Relaxed crystal structures

NiP4O11 (P21/c), relaxed in r2SCAN+U:
{"group": "P2_1/c", "cell": {"a": 9.407, "b": 8.044, "c": 13.187, "beta": 123.54}, "sites": [["Ni", "4e", 0.2473, 0.0147, 0.2806], ["P", "4e", 0.1367, 0.1131, 0.8251], ["P", "4e", 0.3153, 0.6123, 0.2552], ["P", "4e", 0.3307, 0.6256, 0.0428], ["P", "4e", 0.3307, 0.5003, 0.5729], ["O", "4e", 0.0113, 0.5799, 0.6675], ["O", "4e", 0.1504, 0.242, 0.264], ["O", "4e", 0.1702, 0.5533, 0.2693], ["O", "4e", 0.2274, 0.5412, 0.9244], ["O", "4e", 0.2465, 0.071, 0.1281], ["O", "4e", 0.2515, 0.568, 0.1209], ["O", "4e", 0.2751, 0.6793, 0.5205], ["O", "4e", 0.3075, 0.1045, 0.9643], ["O", "4e", 0.3655, 0.7135, 0.7897], ["O", "4e", 0.4675, 0.0134, 0.8374], ["O", "4e", 0.4822, 0.118, 0.3797]]}
